Relaxed structures: P4/mmm Sr2Nb5O9(001) on I4/mcm Ta2Ni(110)

6 cells of Sr2Nb5O9(001) on 5 of Ta2Ni(110), with [010] along [1-13]; the film is strained by +3.2% and −0.8% in the plane and −0.6% along its normal. The learned potential PET-MAD placed the film on the substrate, for up to three pairs of terminations. DFT then relaxed up to 6 Å on each side of the interface, with the rest of the substrate held and the rest of the film rigid, and the same atoms of each slab alone.

The strained slab of P4/mmm Sr2Nb5O9(001) alone (30 Nb, 54 O and 12 Sr atoms), relaxed in r2SCAN+rVV10:
96
Lattice="7.247 4.3605 0 -9.6627 8.721 0 0 0 23.04" pbc="T T F"
O 0.2 1.627 6.54
O 3.822 3.806 6.54
O 1.004 4.531 6.548
O -1.814 5.26 6.54
O -4.633 5.984 6.548
O 4.626 6.713 6.548
O 1.811 7.441 6.54
O -1.011 8.167 6.549
O -3.826 8.895 6.539
O -6.647 9.62 6.549
O -0.204 11.073 6.54
O -3.022 11.798 6.549
Nb -0.807 3.444 6.643
Nb 2.816 5.625 6.643
Nb -2.821 7.079 6.643
Nb -8.457 8.532 6.643
Nb 0.803 9.259 6.643
Nb -4.834 10.712 6.643
Nb 0.201 1.624 8.586
Nb 3.823 3.805 8.586
Nb 1.008 4.536 8.58
Nb -1.814 5.259 8.586
Nb -4.629 5.99 8.58
Nb 4.629 6.715 8.58
Nb 1.811 7.437 8.585
Nb -1.008 8.169 8.58
Nb -3.825 8.891 8.585
Nb -6.644 9.622 8.58
Nb -0.203 11.072 8.586
Nb -3.019 11.804 8.58
O 2.01 2.716 8.664
O -3.626 4.17 8.664
O 5.634 4.896 8.665
O -0.003 6.35 8.665
O -5.639 7.803 8.665
O -2.016 9.984 8.664
Nb -0.813 3.439 10.587
Nb 2.811 5.619 10.586
Nb -2.826 7.072 10.586
Nb -8.463 8.526 10.586
Nb 0.798 9.253 10.587
Nb -4.839 10.706 10.587
O 0.201 1.626 10.75
O 3.824 3.807 10.75
O 0.999 4.529 10.757
O -1.812 5.26 10.75
O -4.637 5.983 10.757
O 4.623 6.71 10.757
O 1.811 7.44 10.75
O -1.014 8.163 10.757
O -3.826 8.894 10.75
O -6.65 9.617 10.757
O -0.202 11.074 10.75
O -3.027 11.797 10.757
Sr 2.045 2.744 12.428
Sr -3.592 4.197 12.428
Sr 5.668 4.924 12.428
Sr 0.032 6.378 12.428
Sr -5.605 7.831 12.428
Sr -1.981 10.011 12.428
O -0.844 3.421 12.668
O 2.78 5.601 12.668
O -2.857 7.054 12.668
O -8.493 8.508 12.668
O 0.767 9.235 12.668
O -4.87 10.688 12.668
O 0.3 1.694 14.614
O -2.601 2.376 14.586
Nb -0.728 3.508 14.603
O 3.923 3.874 14.614
O 1.022 4.556 14.586
O -1.713 5.327 14.614
Nb 2.896 5.688 14.603
O -4.614 6.01 14.586
O -7.35 6.781 14.614
Nb -2.741 7.141 14.603
O 1.91 7.508 14.614
O -0.991 8.19 14.586
Nb -8.377 8.595 14.603
O -3.726 8.961 14.614
Nb 0.883 9.322 14.603
O -6.627 9.643 14.586
Nb -4.754 10.775 14.603
O -3.004 11.824 14.586
Sr 2.206 2.896 16.196
Sr -3.431 4.349 16.196
Sr 5.829 5.076 16.196
Sr 0.193 6.529 16.196
Sr -5.444 7.983 16.196
Sr -1.821 10.163 16.196
O -0.972 3.324 16.527
O 2.651 5.505 16.527
O -2.985 6.958 16.527
O -8.622 8.412 16.527
O 0.638 9.138 16.527
O -4.998 10.592 16.527

The interface (30 Nb, 30 Ni, 54 O, 12 Sr and 60 Ta atoms), relaxed in r2SCAN+rVV10:
186
Lattice="7.247 4.3605 0 -9.6627 8.721 0 0 0 38.4" pbc="T T F"
Ta -2.418 2.184 7.469
Ta 2.413 2.184 7.469
Ta -4.834 6.545 7.469
Ta -0.003 6.545 7.469
Ta -2.419 10.905 7.469
Ni -3.626 4.363 7.925
Ni -1.211 4.362 7.925
Ni 1.205 4.363 7.925
Ni 3.621 4.362 7.925
Ni 6.037 4.363 7.925
Ni -8.458 8.723 7.925
Ni -6.042 8.724 7.925
Ni -3.626 8.723 7.925
Ni -1.211 8.724 7.925
Ni 1.205 8.723 7.925
Ta -0.002 2.182 8.803
Ta -7.249 6.543 8.803
Ta -2.418 6.543 8.803
Ta 2.414 6.543 8.803
Ta -4.833 10.903 8.803
Ta -2.42 3.567 10.136
Ta 2.411 3.567 10.136
Ta -4.834 5.156 10.134
Ta -0.002 5.156 10.134
Ta 4.829 5.156 10.134
Ta -4.836 7.928 10.136
Ta -0.005 7.928 10.136
Ta -7.249 9.516 10.134
Ta -2.418 9.516 10.134
Ta -2.42 12.289 10.136
Ta 0 2.181 11.512
Ta -7.247 6.542 11.512
Ta -2.415 6.542 11.512
Ta 2.416 6.542 11.512
Ta -4.831 10.902 11.512
Ni -3.624 4.361 12.283
Ni -1.208 4.361 12.283
Ni 1.208 4.361 12.283
Ni 3.624 4.361 12.283
Ni 6.039 4.361 12.283
Ni -8.455 8.721 12.283
Ni -6.039 8.721 12.283
Ni -3.624 8.721 12.283
Ni -1.208 8.721 12.283
Ni 1.208 8.721 12.283
Ta -2.416 2.18 13.076
Ta 2.416 2.18 13.076
Ta -4.831 6.541 13.076
Ta 0 6.541 13.076
Ta -2.416 10.901 13.076
Ta 0.003 3.543 14.437
Ta -2.407 5.152 14.436
Ta -2.424 7.922 14.428
Ta -4.838 9.54 14.43
Ta 0.015 0.772 14.483
Ta 4.813 3.591 14.481
Ta 2.431 5.158 14.474
Ta -7.266 7.925 14.473
Ta 2.397 7.932 14.465
Ta 0.017 9.512 14.465
Ta -4.831 6.505 15.847
Ta 2.417 2.184 15.921
Ta 4.839 6.5 15.858
Ta -0.002 6.566 15.853
Ta -2.427 10.956 15.856
Ni -3.635 8.737 16.547
Ni -1.195 4.343 16.57
Ni 1.214 4.333 16.565
Ni -3.64 4.369 16.579
Ni -1.195 8.703 16.564
Ni -6.051 8.757 16.558
Ni 3.605 4.375 16.724
Ni 6.037 4.364 16.68
Ni -8.44 8.712 16.736
Ni 1.203 8.722 16.743
Ta 0.038 2.092 17.643
Ta -2.41 6.524 17.629
Ta 2.412 6.564 17.561
Ta 0 10.886 17.558
Ta -4.877 10.996 17.66
Ta -2.443 3.542 18.53
Ta 0.062 5.19 18.532
Ta -4.888 7.897 18.485
Ta -2.386 9.542 18.485
Ta 2.239 3.598 18.879
Ta -4.66 5.231 18.907
Ta 4.885 5.282 18.871
Ta -0.192 7.87 18.912
Ta -7.065 9.508 18.902
Ta -2.503 12.171 18.893
O 1.704 3.954 20.854
O -4.585 5.301 20.902
O 4.903 5.887 20.864
O -0.313 7.906 20.903
O -6.641 9.241 20.884
O -2.542 11.718 20.895
Sr 2.271 6.793 21.106
Sr 0.086 10.741 21.118
Sr 0.447 1.326 21.269
Sr 4.275 3.233 21.337
Sr -1.53 4.896 21.381
Sr -3.433 8.4 21.393
O -0.483 3.035 22.802
O -3.313 3.668 22.806
O 0.405 5.901 22.781
O -2.469 6.638 22.782
O -5.333 7.335 22.776
O -1.612 9.572 22.793
O -4.453 10.222 22.814
Nb 1.389 4.079 22.896
Nb -4.356 5.49 22.899
Nb 4.957 6.234 22.908
Nb -0.571 7.751 22.897
Nb -6.334 9.156 22.91
Nb -2.62 11.381 22.92
O 2.359 2.255 23.005
O 6.001 4.447 23.018
O 3.187 5.133 23.005
O -8.106 8.095 23.04
O 1.16 8.804 23.111
O 1.287 4.101 24.809
O -4.205 5.582 24.809
O 4.996 6.329 24.817
O -0.718 7.662 24.808
O -6.205 9.137 24.818
O -2.676 11.265 24.824
Sr 0.552 1.175 25.04
Sr 4.185 3.336 25.049
Sr 2.175 6.96 25.026
Sr 0.151 10.626 25.035
Sr -1.457 4.801 25.087
Sr -3.465 8.427 25.086
O 2.37 2.255 26.725
O -0.449 2.982 26.727
O -3.266 3.709 26.725
O 5.994 4.435 26.725
O 3.174 5.162 26.727
O 0.357 5.889 26.725
O -2.463 6.615 26.727
O -5.279 7.342 26.725
O -8.099 8.069 26.727
O 1.161 8.795 26.727
O -1.656 9.523 26.725
O -4.476 10.249 26.727
Nb 1.364 4.073 26.883
Nb -4.272 5.526 26.883
Nb 4.988 6.253 26.883
Nb -0.649 7.706 26.883
Nb -6.285 9.16 26.883
Nb -2.662 11.34 26.883
O 0.555 1.164 28.797
O 4.179 3.344 28.797
O -1.458 4.798 28.797
O 2.166 6.978 28.797
O -3.471 8.431 28.797
O 0.153 10.612 28.797
Nb 2.373 2.249 28.906
Nb -0.451 2.983 28.914
Nb -3.264 3.703 28.906
Nb 5.996 4.43 28.906
Nb 3.173 5.163 28.914
Nb 0.359 5.883 28.906
Nb -2.464 6.616 28.914
Nb -5.277 7.337 28.906
Nb -8.101 8.07 28.914
Nb 1.159 8.796 28.914
Nb -1.654 9.517 28.906
Nb -4.477 10.25 28.914
Nb 1.367 4.081 30.84
Nb -4.27 5.534 30.84
Nb 4.99 6.261 30.84
Nb -0.646 7.714 30.84
Nb -6.283 9.168 30.84
Nb -2.66 11.348 30.84
O 2.37 2.259 30.964
O -0.453 2.983 30.953
O -3.267 3.712 30.964
O 5.993 4.439 30.964
O 3.171 5.163 30.953
O 0.357 5.893 30.964
O -2.466 6.617 30.953
O -5.28 7.346 30.964
O -8.102 8.07 30.953
O 1.158 8.797 30.953
O -1.656 9.526 30.964
O -4.479 10.25 30.953

The strained slab of P4/mmm Sr2Nb5O9(001) alone (30 Nb, 54 O and 12 Sr atoms), relaxed in r2SCAN+rVV10:
96
Lattice="7.247 4.3605 0 -9.6627 8.721 0 0 0 23.04" pbc="T T F"
O -1.956 2.133 6.522
O 1.054 3.839 6.522
O -4.583 5.292 6.522
O -0.347 7.947 6.522
O -5.982 9.401 6.522
O -2.971 11.106 6.522
Sr 0.484 1.38 6.851
Sr 4.25 3.138 6.851
Sr -1.386 4.592 6.851
Sr 2.094 7.194 6.851
Sr -3.542 8.647 6.851
Sr 0.223 10.406 6.851
O 3.172 5.166 8.195
O -2.464 6.62 8.196
O -8.101 8.073 8.196
O 2.367 2.259 8.442
O -3.27 3.712 8.442
Nb 1.388 4.094 8.421
O 5.99 4.439 8.373
Nb -4.249 5.548 8.421
O 0.354 5.893 8.373
Nb 4.957 6.237 8.421
O -5.283 7.346 8.374
Nb -0.68 7.691 8.422
Nb -6.316 9.144 8.421
O -1.659 9.526 8.443
Nb -2.638 11.362 8.421
O -0.451 2.986 8.665
O 1.159 8.8 8.665
O -4.477 10.254 8.665
O 1.461 4.159 10.353
O -4.176 5.612 10.353
O 4.884 6.175 10.353
O -0.752 7.628 10.353
O -6.389 9.082 10.353
O -2.565 11.426 10.353
Sr 0.548 1.177 10.639
Sr 4.191 3.34 10.639
Sr -1.445 4.794 10.639
Sr 2.159 6.992 10.639
Sr -3.478 8.445 10.639
Sr 0.165 10.608 10.639
O 2.369 2.259 12.28
O -0.45 2.985 12.282
O -3.267 3.712 12.28
O 5.993 4.439 12.28
O 3.173 5.165 12.282
O 0.356 5.893 12.28
O -2.464 6.619 12.282
O -5.28 7.346 12.28
O -8.1 8.072 12.282
O 1.16 8.799 12.282
O -1.657 9.526 12.28
O -4.477 10.253 12.282
Nb 1.363 4.076 12.439
Nb -4.273 5.53 12.439
Nb 4.987 6.256 12.439
Nb -0.65 7.71 12.439
Nb -6.286 9.164 12.439
Nb -2.663 11.344 12.439
O 0.554 1.167 14.352
O 4.178 3.348 14.352
O -1.459 4.801 14.352
O 2.165 6.981 14.352
O -3.472 8.435 14.352
O 0.152 10.615 14.352
Nb 2.372 2.253 14.461
Nb -0.452 2.986 14.47
Nb -3.265 3.707 14.461
Nb 5.995 4.434 14.461
Nb 3.172 5.167 14.47
Nb 0.358 5.887 14.461
Nb -2.465 6.62 14.47
Nb -5.278 7.34 14.461
Nb -8.102 8.073 14.47
Nb 1.158 8.8 14.47
Nb -1.655 9.521 14.461
Nb -4.478 10.254 14.47
Nb 1.366 4.084 16.396
Nb -4.271 5.538 16.396
Nb 4.989 6.265 16.396
Nb -0.648 7.718 16.396
Nb -6.284 9.172 16.396
Nb -2.661 11.352 16.396
O 2.369 2.263 16.519
O -0.453 2.986 16.508
O -3.268 3.716 16.519
O 5.992 4.443 16.519
O 3.17 5.167 16.508
O 0.356 5.896 16.519
O -2.467 6.62 16.508
O -5.281 7.35 16.519
O -8.103 8.074 16.508
O 1.157 8.8 16.508
O -1.657 9.53 16.519
O -4.48 10.254 16.508
